Relaxed crystal structures

CuWO3F2 (P21/m), relaxed in r2SCAN+U+rVV10:
{"group": "P2_1/m", "cell": {"a": 3.679, "b": 9.507, "c": 5.215, "beta": 106.71}, "sites": [["Cu", "2a", 0, 0, 0], ["W", "2e", 0.2247, 0.25, 0.537], ["O", "2e", 0.7579, 0.25, 0.6237], ["O", "4f", 0.1318, 0.1076, 0.3144], ["F", "4f", 0.3572, 0.1105, 0.8634]]}

Cu4GeSi3O12 (Pmm2), relaxed in r2SCAN+U+rVV10:
{"group": "Pmm2", "cell": {"a": 8.456, "b": 5.723, "c": 4.666}, "sites": [["Cu", "4i", 0.2515, 0.2528, 0.5], ["Ge", "1a", 0, 0, 0.0702], ["Si", "1b", 0, 0.5, 0.077], ["Si", "1c", 0.5, 0, 0.9154], ["Si", "1d", 0.5, 0.5, 0.9151], ["O", "2g", 0, 0.2639, 0.8704], ["O", "2h", 0.5, 0.2504, 0.0998], ["O", "2e", 0.1688, 0, 0.2805], ["O", "2f", 0.1573, 0.5, 0.2746], ["O", "2e", 0.3419, 0, 0.7201], ["O", "2f", 0.3423, 0.5, 0.7196]]}

Cu3Si4O10(OH)2 (P-1), relaxed in r2SCAN+U+rVV10:
{"group": "P-1", "cell": {"a": 5.361, "b": 5.237, "c": 9.568, "alpha": 83.83, "beta": 103.7, "gamma": 120.96}, "sites": [["Cu", "1a", 0, 0, 0], ["Cu", "2i", 0.3328, 0.6681, -0.0005], ["Si", "2i", 0.7429, 0.0081, 0.2972], ["Si", "2i", 0.0802, 0.6815, 0.2972], ["O", "2i", 1.0059, 0.6723, 0.1226], ["O", "2i", 0.339, 0.3388, 0.1165], ["O", "2i", 0.6698, 0.0042, 0.1225], ["O", "2i", 0.9697, 0.8812, 0.3537], ["O", "2i", 0.4364, 0.8136, 0.3561], ["O", "2i", 0.9057, 0.3468, 0.3561], ["H", "2i", 0.3558, 0.3417, 0.219]]}

Cu3Si4O10(OH)2·H2O (P1), relaxed in r2SCAN+U+rVV10:
{"group": "P1", "cell": {"a": 5.389, "b": 5.248, "c": 9.988, "alpha": 93.01, "beta": 98.45, "gamma": 120.97}, "sites": [["Cu", "1a", 0, 0, 0], ["Cu", "1a", 0.3347, 0.6675, 0.0007], ["Cu", "1a", 0.6649, 0.3321, -0.0013], ["Si", "1a", 0.7366, 0.0914, 0.2807], ["Si", "1a", 0.2648, 0.9104, 0.7189], ["Si", "1a", 0.0723, 0.7649, 0.2804], ["Si", "1a", 0.9289, 0.2369, 0.7193], ["O", "1a", 0.0006, 0.704, 0.1145], ["O", "1a", 0.9984, 0.2951, 0.8852], ["O", "1a", 0.3373, 0.3712, 0.1126], ["O", "1a", 0.6634, 0.6296, 0.8869], ["O", "1a", 0.6682, 0.0393, 0.1148], ["O", "1a", 0.3312, 0.9598, 0.8848], ["O", "1a", 0.9322, 0.95, 0.3351], ["O", "1a", 0.0754, 0.0583, 0.6646], ["O", "1a", 0.4294, 0.9533, 0.3363], ["O", "1a", 0.5728, 0.0626, 0.6633], ["O", "1a", 0.936, 0.448, 0.3392], ["O", "1a", 0.0753, 0.5544, 0.6604], ["H", "1a", 0.3612, 0.4041, 0.2111], ["H", "1a", 0.6415, 0.5979, 0.7885], ["O", "1a", 0.5134, 0.5192, 0.5], ["H", "1a", 0.5059, 0.3316, 0.4993], ["H", "1a", 0.3137, 0.4657, 0.5009]]}

Cu3H2Si4CO14 (P-1), relaxed in r2SCAN+U+rVV10:
{"group": "P-1", "cell": {"a": 5.381, "b": 5.249, "c": 11.053, "alpha": 85.09, "beta": 97.6, "gamma": 120.83}, "sites": [["Cu", "1a", 0, 0, 0], ["Cu", "2i", 0.3342, 0.6679, 0.0006], ["Si", "2i", 0.6739, -0.0156, 0.2511], ["Si", "2i", 0.0095, 0.6558, 0.2507], ["O", "2i", 0.9754, 0.6611, 0.1026], ["O", "2i", 0.312, 0.3284, 0.0999], ["O", "2i", 0.6433, -0.0042, 0.1029], ["O", "2i", 0.8514, 0.8147, 0.2999], ["O", "2i", 0.3536, 0.8134, 0.2999], ["O", "2i", 0.8555, 0.3174, 0.3026], ["H", "2i", 0.3107, 0.3239, 0.1873], ["C", "1h", 0.5, 0.5, 0.5], ["O", "2i", 0.3782, 0.2874, 0.4419]]}

Cu3Si4CO12F2 (P-1), relaxed in r2SCAN+U+rVV10:
{"group": "P-1", "cell": {"a": 5.333, "b": 5.239, "c": 11.118, "alpha": 85.03, "beta": 96.78, "gamma": 120.61}, "sites": [["Cu", "1a", 0, 0, 0], ["Cu", "2i", 0.3374, 0.6687, 0.0008], ["Si", "2i", 0.6905, -0.0162, 0.2445], ["Si", "2i", 0.0198, 0.6553, 0.244], ["O", "2i", 0.9798, 0.6653, 0.0953], ["F", "2i", 0.3441, 0.3604, 0.1077], ["O", "2i", 0.6727, -0.0022, 0.0946], ["O", "2i", 0.8634, 0.8131, 0.2955], ["O", "2i", 0.3641, 0.816, 0.2876], ["O", "2i", 0.8671, 0.316, 0.2928], ["C", "1h", 0.5, 0.5, 0.5], ["O", "2i", 0.3888, 0.2731, 0.4534]]}

Cu2ZnSi4CO12F2 (P-1), relaxed in r2SCAN+U+rVV10:
{"group": "P-1", "cell": {"a": 5.336, "b": 5.257, "c": 11.138, "alpha": 85.99, "beta": 96.45, "gamma": 120.78}, "sites": [["Zn", "1a", 0, 0, 0], ["Cu", "2i", 0.3344, 0.6694, -0.0004], ["Si", "2i", 0.6855, -0.0253, 0.2456], ["Si", "2i", 0.0157, 0.6444, 0.2453], ["O", "2i", 0.9803, 0.6509, 0.0975], ["F", "2i", 0.3305, 0.3402, 0.1027], ["O", "2i", 0.6646, -0.0135, 0.0961], ["O", "2i", 0.8592, 0.8058, 0.2946], ["O", "2i", 0.3603, 0.8061, 0.2901], ["O", "2i", 0.8614, 0.3077, 0.2948], ["C", "1h", 0.5, 0.5, 0.5], ["O", "2i", 0.3834, 0.2721, 0.4529]]}

Cu6Si8CO22F4 (P-1), relaxed in r2SCAN+U+rVV10:
{"group": "P-1", "cell": {"a": 5.238, "b": 9.185, "c": 10.892, "alpha": 83.17, "beta": 92.19, "gamma": 91.17}, "sites": [["Cu", "1a", 0, 0, 0], ["Cu", "1e", 0.5, 0.5, 0], ["Cu", "2i", 0.5026, 0.1659, 0.0003], ["Cu", "2i", 0.0034, 0.6655, 0.0012], ["Si", "2i", 0.3401, 0.6461, 0.25], ["Si", "2i", 0.8397, 0.1466, 0.2491], ["Si", "2i", 0.3399, 0.3179, 0.2491], ["Si", "2i", 0.8409, 0.8171, 0.2492], ["O", "2i", 0.824, 0.8424, 0.0974], ["O", "2i", 0.3232, 0.3429, 0.0974], ["F", "2i", 0.3532, 0.0083, 0.1097], ["F", "2i", 0.8543, 0.5079, 0.1103], ["O", "2i", 0.3369, 0.6618, 0.0968], ["O", "2i", 0.8357, 0.1628, 0.0961], ["O", "2i", 0.8412, 0.9748, 0.3009], ["O", "2i", 0.3457, 0.4744, 0.3025], ["O", "2i", 0.5936, 0.2262, 0.2937], ["O", "2i", 0.0941, 0.7257, 0.2935], ["O", "2i", 0.5953, 0.7239, 0.299], ["O", "2i", 0.0935, 0.2252, 0.2987], ["C", "1f", 0.5, 0, 0.5], ["O", "2i", 0.3327, 0.9442, 0.4493]]}

Cu7Ni2H6Si12CO38 (P-1), relaxed in r2SCAN+U+rVV10:
{"group": "P-1", "cell": {"a": 9.223, "b": 9.234, "c": 9.871, "alpha": 83.44, "beta": 97.44, "gamma": 121.1}, "sites": [["Cu", "1a", 0, 0, 0], ["Ni", "2i", 0.3348, 0.6656, -0.0019], ["Cu", "2i", 0.3335, 0.33, 0.0042], ["Cu", "2i", 0.6658, 0.0014, 0.0006], ["Cu", "2i", 0.0021, 0.6664, -0.0025], ["Si", "2i", 0.2407, 0.7662, 0.2741], ["Si", "2i", 0.5696, 0.4292, 0.2787], ["Si", "2i", 0.9029, 0.1006, 0.2803], ["Si", "2i", 0.2399, 0.4331, 0.2792], ["Si", "2i", 0.5705, 0.0998, 0.2821], ["Si", "2i", 0.9033, 0.7689, 0.2731], ["O", "2i", 0.5518, 0.1119, 0.1166], ["O", "2i", 0.8821, 0.7791, 0.1073], ["O", "2i", 0.2238, 0.4431, 0.114], ["O", "2i", 0.2142, 0.1026, 0.1154], ["O", "2i", 0.5635, 0.7837, 0.1085], ["O", "2i", 0.894, 0.456, 0.1101], ["O", "2i", 0.2335, 0.7751, 0.1076], ["O", "2i", 0.5543, 0.4356, 0.111], ["O", "2i", 0.8867, 0.1192, 0.1142], ["O", "2i", 0.5722, 0.2595, 0.3385], ["O", "2i", 0.9121, 0.931, 0.3312], ["O", "2i", 0.2458, 0.5967, 0.3335], ["O", "2i", 0.4123, 0.4305, 0.3342], ["O", "2i", 0.7389, 0.0879, 0.3369], ["O", "2i", 0.0767, 0.764, 0.3216], ["O", "2i", 0.4087, 0.9274, 0.3383], ["O", "2i", 0.7431, 0.597, 0.3314], ["O", "2i", 0.0793, 0.2612, 0.3384], ["H", "2i", 0.213, 0.0989, 0.2133], ["H", "2i", 0.5723, 0.7857, 0.2067], ["H", "2i", 0.9031, 0.458, 0.2084], ["C", "1g", 0, 0.5, 0.5], ["O", "2i", 0.9093, 0.4137, 0.4139]]}

Cu9Si12CO32F6 (P-1), relaxed in r2SCAN+U+rVV10:
{"group": "P-1", "cell": {"a": 9.185, "b": 9.187, "c": 10.532, "alpha": 83.05, "beta": 95.91, "gamma": 121.16}, "sites": [["Cu", "1a", 0, 0, 0], ["Cu", "2i", 0.3333, 0.6663, -0.0008], ["Cu", "2i", 0.3358, 0.3333, 0.0009], ["Cu", "2i", 0.6681, -0.0003, 0.0013], ["Cu", "2i", 0.0022, 0.6672, 0.0002], ["Si", "2i", 0.2313, 0.7617, 0.2571], ["Si", "2i", 0.5637, 0.4275, 0.2588], ["Si", "2i", 0.8972, 0.0939, 0.2587], ["Si", "2i", 0.2314, 0.4322, 0.2576], ["Si", "2i", 0.5644, 0.099, 0.2585], ["Si", "2i", 0.8973, 0.766, 0.2575], ["O", "2i", 0.5508, 0.1178, 0.1012], ["O", "2i", 0.8832, 0.7844, 0.1005], ["O", "2i", 0.2178, 0.4508, 0.1006], ["F", "2i", 0.2379, 0.1265, 0.1139], ["F", "2i", 0.5704, 0.7929, 0.1139], ["F", "2i", 0.9052, 0.461, 0.1136], ["O", "2i", 0.2263, 0.7752, 0.0989], ["O", "2i", 0.5591, 0.4419, 0.1002], ["O", "2i", 0.8924, 0.1078, 0.1001], ["O", "2i", 0.5649, 0.2564, 0.3122], ["O", "2i", 0.9026, 0.9249, 0.313], ["O", "2i", 0.2347, 0.5914, 0.3115], ["O", "2i", 0.4019, 0.4279, 0.3048], ["O", "2i", 0.7331, 0.0903, 0.3037], ["O", "2i", 0.0676, 0.7596, 0.3024], ["O", "2i", 0.4008, 0.9241, 0.3094], ["O", "2i", 0.7344, 0.5914, 0.3096], ["O", "2i", 0.0685, 0.2573, 0.309], ["C", "1g", 0, 0.5, 0.5], ["O", "2i", 0.8943, 0.3923, 0.4405]]}

Cu9Si12CO32F6 (P-1), relaxed in r2SCAN+U+rVV10:
{"group": "P-1", "cell": {"a": 5.336, "b": 5.239, "c": 29.39, "alpha": 91.23, "beta": 92.72, "gamma": 120.64}, "sites": [["Cu", "1a", 0, 0, 0], ["Cu", "2i", 0.3375, 0.669, 0.0003], ["Si", "2i", 0.6804, 0.0344, 0.092], ["Si", "2i", 1.01, 0.7064, 0.0918], ["O", "2i", 0.9755, 0.6847, 0.0358], ["F", "2i", 0.3402, 0.3838, 0.0407], ["O", "2i", 0.6692, 0.0166, 0.0355], ["O", "2i", 0.8441, 0.8674, 0.1112], ["O", "2i", 0.3528, 0.89, 0.108], ["O", "2i", 0.8652, 0.3772, 0.1099], ["Cu", "2i", 0.5222, 0.8972, 0.3119], ["Cu", "2i", 0.8595, 0.5661, 0.3121], ["Cu", "2i", 0.1848, 0.2284, 0.3116], ["Si", "2i", 0.2019, 0.9312, 0.4039], ["Si", "2i", 0.842, 0.8626, 0.2198], ["Si", "2i", 0.5313, 0.6028, 0.4037], ["Si", "2i", 0.5123, 0.1906, 0.22], ["O", "2i", 0.4978, 0.5821, 0.3477], ["O", "2i", 0.5467, 0.2123, 0.276], ["F", "2i", 0.8619, 0.2802, 0.3524], ["F", "2i", 0.1826, 0.514, 0.2712], ["O", "2i", 0.1908, 0.9143, 0.3474], ["O", "2i", 0.8534, 0.8805, 0.2763], ["O", "2i", 0.3724, 0.771, 0.4231], ["O", "2i", 0.6784, 0.0296, 0.2007], ["O", "2i", 0.8737, 0.7724, 0.4201], ["O", "2i", 0.1696, 0.007, 0.2038], ["O", "2i", 0.3764, 0.2734, 0.4221], ["O", "2i", 0.6572, 0.5198, 0.2019], ["C", "1g", 0, 0.5, 0.5], ["O", "2i", 0.8908, 0.2634, 0.4825]]}

Cu9Si12CO32F6 (P-1), relaxed in r2SCAN+U+rVV10:
{"group": "P-1", "cell": {"a": 9.187, "b": 9.188, "c": 10.685, "alpha": 79.37, "beta": 103.93, "gamma": 121.17}, "sites": [["Cu", "1a", 0, 0, 0], ["Cu", "2i", 0.3333, 0.6665, -0.0001], ["Cu", "2i", 0.3353, 0.3333, 0.0008], ["Cu", "2i", 0.6685, -0.0003, 0.0011], ["Cu", "2i", 0.0021, 0.6671, -0.0003], ["Si", "2i", 0.2751, 0.7637, 0.2597], ["Si", "2i", 0.6068, 0.4293, 0.2603], ["Si", "2i", 0.9412, 0.0962, 0.2612], ["Si", "2i", 0.2753, 0.4349, 0.2609], ["Si", "2i", 0.6084, 0.1015, 0.2608], ["Si", "2i", 0.9416, 0.7688, 0.2598], ["O", "2i", 0.5679, 0.119, 0.1021], ["O", "2i", 0.9009, 0.7855, 0.1014], ["O", "2i", 0.2349, 0.4521, 0.1022], ["F", "2i", 0.2572, 0.1277, 0.1151], ["F", "2i", 0.5905, 0.7941, 0.115], ["F", "2i", 0.9243, 0.4624, 0.1145], ["O", "2i", 0.243, 0.7758, 0.0999], ["O", "2i", 0.5753, 0.4419, 0.1004], ["O", "2i", 0.9091, 0.1085, 0.1009], ["O", "2i", 0.6198, 0.2603, 0.3157], ["O", "2i", 0.9552, 0.9273, 0.3161], ["O", "2i", 0.2903, 0.5958, 0.3154], ["O", "2i", 0.4538, 0.4304, 0.3076], ["O", "2i", 0.7844, 0.0927, 0.3065], ["O", "2i", 0.1193, 0.7622, 0.3055], ["O", "2i", 0.4528, 0.9279, 0.3121], ["O", "2i", 0.7868, 0.5936, 0.3108], ["O", "2i", 0.1214, 0.2595, 0.3115], ["C", "1g", 0, 0.5, 0.5], ["O", "2i", 0.9826, 0.3991, 0.4381]]}
